Relaxed crystal structures

Na6BaI8 (Fm-3m), relaxed in r2SCAN+rVV10:
{"group": "Fm-3m", "cell": {"a": 12.936}, "sites": [["Na", "24d", 0, 0.25, 0.25], ["Ba", "4a", 0, 0, 0], ["I", "8c", 0.25, 0.25, 0.25], ["I", "24e", 0.2614, 0, 0]]}

Ba5As2O2 (Ima2), relaxed in r2SCAN+rVV10:
{"group": "Ima2", "cell": {"a": 20.949, "b": 7.514, "c": 7.258}, "sites": [["Ba", "4b", 0.25, 0.1224, 0], ["Ba", "8c", 0.0109, 0.2456, 0.1398], ["Ba", "8c", 0.1413, 0.5526, 0.9161], ["As", "8c", 0.1092, 0.5158, 0.3832], ["O", "4a", 0, 0, 0.3949], ["O", "4b", 0.25, 0.0694, 0.3518]]}

Li4BaAs2 (R-3m), relaxed in r2SCAN+rVV10:
{"group": "R-3m", "cell": {"a": 4.457, "c": 24.96}, "sites": [["Ba", "3a", 0, 0, 0], ["As", "6c", 0, 0, 0.2429], ["Li", "6c", 0, 0, 0.1383], ["Li", "6c", 0, 0, 0.4345]]}

BaSeF (C2/m), relaxed in r2SCAN+rVV10:
{"group": "C2/m", "cell": {"a": 6.273, "b": 6.371, "c": 7.453, "beta": 103.78}, "sites": [["Ba", "4i", 0.2073, 0, 0.8008], ["Se", "4i", 0.348, 0, 0.3702], ["F", "4g", 0, 0.238, 0]]}

BaSeF (Cmce), relaxed in r2SCAN+rVV10:
{"group": "Cmce", "cell": {"a": 14.229, "b": 6.517, "c": 6.515}, "sites": [["Ba", "8d", 0.1534, 0, 0], ["F", "8e", 0.25, 0.2446, 0.25], ["Se", "8f", 0, 0.3699, 0.1302]]}

BaYSi4N7 (P63mc), relaxed in r2SCAN+rVV10:
{"group": "P6_3mc", "cell": {"a": 6.046, "c": 9.852}, "sites": [["Ba", "2b", "1/3", "2/3", 0], ["Y", "2b", "1/3", "2/3", 0.3735], ["Si", "2a", 0, 0, 0.4513], ["Si", "6c", 0.1741, 0.8259, 0.6834], ["N", "2a", 0, 0, 0.2604], ["N", "6c", 0.1526, 0.8474, 0.5112], ["N", "6c", 0.4876, 0.5124, 0.7358]]}
